Relaxed structures: Pnma Co2Si(001) on Cmc21 WP2(021)

4 cells of Co2Si(001) on 3 of WP2(021), with [120] along [31-2]; the film is strained by +2.0% and −0.8% in the plane and −0.4% along its normal. The learned potential PET-MAD placed the film on the substrate, for up to three pairs of terminations. DFT then relaxed up to 6 Å on each side of the interface, with the rest of the substrate held and the rest of the film rigid, and the same atoms of each slab alone.

The interface (64 Co, 48 P, 32 Si and 24 W atoms), relaxed in r2SCAN+rVV10:
168
Lattice="4.7573 7.468 0 -4.7573 7.468 0 0 0 40.96" pbc="T T F"
P -1.588 6.01 6.675
P 1.583 6.01 6.675
P -0.003 13.478 6.675
W -0.002 4.342 7.548
W -1.588 11.81 7.548
W 1.583 11.81 7.548
P -0.003 1.899 8.007
W -3.172 7.408 8.011
W 0 7.408 8.011
W 3.171 7.408 8.011
P -1.589 9.367 8.007
P 1.583 9.367 8.007
P -1.588 4.339 9.341
P 1.584 4.339 9.341
P -0.002 11.807 9.341
P -1.584 6.474 9.575
P 1.587 6.474 9.575
P 0.001 13.942 9.575
P 0 1.845 10.239
P -1.586 9.313 10.239
P 1.586 9.313 10.239
W -3.171 7.594 11.106
W 0 7.594 11.106
W 3.172 7.594 11.106
W -1.586 3.274 11.565
W 1.586 3.274 11.565
W 0 10.742 11.565
P -3.172 5.167 11.884
P 0 5.167 11.884
P 3.172 5.167 11.884
P 0 0.172 13.009
P -1.586 7.64 13.009
P 1.586 7.64 13.009
P 0 2.312 13.209
P -1.586 9.78 13.209
P 1.586 9.78 13.209
P -3.172 5.124 14.032
P 0 5.124 14.032
P 3.172 5.124 14.032
W -1.586 3.379 14.803
W 1.586 3.379 14.803
W 0 10.847 14.803
W -1.586 6.586 15.273
W 1.586 6.586 15.273
W 0 14.054 15.273
P -3.172 8.477 15.575
P 0.001 8.475 15.648
P 3.164 8.475 15.619
P -0.01 3.493 16.717
P 1.593 10.948 16.732
P -1.585 10.957 16.696
P -3.15 5.624 16.915
P 0.009 5.628 16.927
P 3.163 5.62 16.895
P -3.141 8.443 17.727
P 0.037 8.414 17.835
P 3.071 8.439 17.796
W 0.007 14.162 18.447
W -1.58 6.672 18.515
W 1.612 6.594 18.55
W -0.063 2.391 18.974
W -1.601 9.947 18.986
W 1.568 9.95 19.02
P 0.01 11.815 19.151
P 1.484 4.247 19.296
P -1.574 4.348 19.373
P 3.368 6.097 20.433
P 0.073 6.328 20.434
P -3.172 6.664 20.403
P -3.203 9.12 20.64
P -0.224 9.407 20.809
P 3.203 9.522 20.858
Co 0.012 4.221 21.065
Co 4.52 7.812 21.14
Co -0.534 11.585 21.245
Si 2.175 3.965 21.941
Si -2.16 4.319 21.884
Co 0.113 7.729 22
Si 2.362 7.678 22.028
Co 1.399 9.95 22.037
Si -2.077 7.744 22.201
Co -3.509 5.973 22.406
Co 1.293 2.071 22.666
Co 1.173 5.768 22.761
Co 3.565 5.904 22.904
Co -1.11 2.158 23.01
Co -1.068 9.692 23.085
Co -1.149 5.899 23.209
Si 0.021 11.542 23.735
Si -0.057 0.268 23.78
Si -0.002 3.989 23.822
Co -2.501 3.997 24.13
Co 2.288 4.038 24.194
Co 2.186 7.724 24.183
Si -0.115 7.778 24.185
Co -2.55 7.777 24.305
Co 0.55 2.14 25.045
Co 0.565 13.362 24.979
Co 0.588 5.837 25.115
Co 0.602 9.699 25.06
Si 2.877 5.898 25.316
Si 2.845 9.618 25.325
Si -1.951 5.858 25.382
Si -1.908 9.647 25.366
Co -0.783 4.001 26.131
Co 3.956 7.75 26.102
Co -0.775 11.515 26.12
Co -0.833 7.761 26.234
Co 1.598 4.016 26.576
Co -3.207 7.759 26.612
Co 1.578 7.768 26.574
Co 1.594 11.501 26.565
Si 0.465 2.157 27.369
Si 0.465 5.891 27.369
Si 0.465 9.625 27.369
Si 0.465 13.359 27.369
Co -1.801 5.894 27.637
Co 2.957 5.894 27.637
Co -1.801 9.628 27.637
Co 2.957 9.628 27.637
Co -0.152 0.286 28.548
Co -0.152 4.02 28.548
Co -0.152 7.754 28.548
Co -0.152 11.488 28.548
Si -2.416 4.024 28.816
Si 2.342 4.024 28.816
Si -2.416 7.758 28.816
Si 2.342 7.758 28.816
Co 1.233 2.158 29.584
Co -3.524 5.892 29.584
Co 1.233 5.892 29.584
Co 1.233 9.626 29.584
Co -1.143 2.157 30.018
Co -1.143 5.891 30.018
Co 3.614 5.891 30.018
Co -1.143 9.625 30.018
Si -0.071 0.29 30.846
Si -0.071 4.024 30.846
Si -0.071 7.758 30.846
Si -0.071 11.492 30.846
Co -2.551 4.024 31.111
Co 2.206 4.024 31.111
Co -2.552 7.758 31.111
Co 2.206 7.758 31.111
Co 0.578 2.157 31.946
Co 0.578 5.891 31.946
Co 0.578 9.625 31.946
Co 0.578 13.359 31.946
Si -1.864 5.892 32.191
Si 2.893 5.892 32.191
Si -1.864 9.626 32.191
Si 2.893 9.626 32.191
Co -0.78 4.024 33.119
Co -0.78 7.758 33.119
Co 3.977 7.758 33.119
Co -0.78 11.492 33.119
Co 1.562 4.023 33.477
Co -3.195 7.757 33.477
Co 1.562 7.757 33.477
Co 1.562 11.491 33.477
Si 0.312 2.157 34.228
Si 0.312 5.891 34.228
Si 0.312 9.625 34.228
Si 0.312 13.359 34.228
Co -2.008 5.888 34.356
Co 2.749 5.888 34.356
Co -2.008 9.622 34.356
Co 2.749 9.622 34.356

The strained slab of Pnma Co2Si(001) alone (64 Co and 32 Si atoms), relaxed in r2SCAN+rVV10:
96
Lattice="4.7573 7.468 0 -4.7573 7.468 0 0 0 25.6" pbc="T T F"
Co -0.027 0.29 6.477
Co -0.026 4.024 6.477
Co -0.027 7.758 6.477
Co -0.027 11.492 6.477
Si -2.351 4.024 6.626
Si 2.406 4.024 6.626
Si -2.351 7.758 6.626
Si 2.406 7.758 6.626
Co 1.216 2.157 7.403
Co -3.542 5.891 7.403
Co 1.215 5.891 7.403
Co 1.215 9.625 7.403
Co -1.212 2.157 7.722
Co -1.212 5.891 7.722
Co 3.546 5.891 7.722
Co -1.212 9.625 7.722
Si -0.085 0.29 8.653
Si -0.085 4.024 8.653
Si -0.085 7.758 8.653
Si -0.085 11.492 8.653
Co -2.535 4.024 8.925
Co 2.222 4.024 8.924
Co -2.535 7.758 8.925
Co 2.222 7.758 8.925
Co 0.586 2.157 9.777
Co 0.586 5.891 9.777
Co 0.586 9.625 9.777
Co 0.586 13.359 9.777
Si -1.889 5.891 10.03
Si 2.869 5.891 10.03
Si -1.889 9.625 10.03
Si 2.869 9.625 10.03
Co -0.79 4.024 10.867
Co -0.79 7.758 10.867
Co 3.968 7.758 10.867
Co -0.79 11.492 10.867
Co 1.591 4.024 11.29
Co -3.167 7.758 11.29
Co 1.591 7.758 11.29
Co 1.591 11.492 11.29
Si 0.462 2.156 12.078
Si 0.462 5.89 12.078
Si 0.462 9.624 12.078
Si 0.462 13.358 12.078
Co -1.805 5.893 12.346
Co 2.953 5.893 12.346
Co -1.805 9.627 12.346
Co 2.953 9.627 12.346
Co -0.156 0.285 13.257
Co -0.156 4.019 13.257
Co -0.156 7.753 13.257
Co -0.156 11.487 13.257
Si -2.42 4.022 13.525
Si 2.338 4.022 13.525
Si -2.42 7.756 13.525
Si 2.338 7.756 13.525
Co 1.229 2.156 14.293
Co -3.528 5.89 14.293
Co 1.229 5.89 14.293
Co 1.229 9.624 14.293
Co -1.147 2.156 14.727
Co -1.147 5.89 14.727
Co 3.611 5.89 14.727
Co -1.147 9.624 14.727
Si -0.075 0.289 15.555
Si -0.075 4.023 15.555
Si -0.075 7.757 15.555
Si -0.075 11.491 15.555
Co -2.555 4.022 15.82
Co 2.202 4.022 15.82
Co -2.555 7.756 15.82
Co 2.202 7.756 15.82
Co 0.574 2.155 16.654
Co 0.574 5.889 16.654
Co 0.574 9.623 16.654
Co 0.574 13.357 16.654
Si -1.868 5.89 16.9
Si 2.89 5.891 16.9
Si -1.868 9.624 16.9
Si 2.89 9.624 16.9
Co -0.784 4.023 17.828
Co -0.784 7.757 17.828
Co 3.973 7.757 17.828
Co -0.784 11.491 17.828
Co 1.558 4.021 18.186
Co -3.199 7.755 18.186
Co 1.558 7.755 18.186
Co 1.558 11.489 18.186
Si 0.308 2.156 18.936
Si 0.308 5.89 18.936
Si 0.308 9.624 18.936
Si 0.308 13.358 18.936
Co -2.012 5.886 19.065
Co 2.745 5.887 19.065
Co -2.012 9.62 19.065
Co 2.745 9.62 19.065
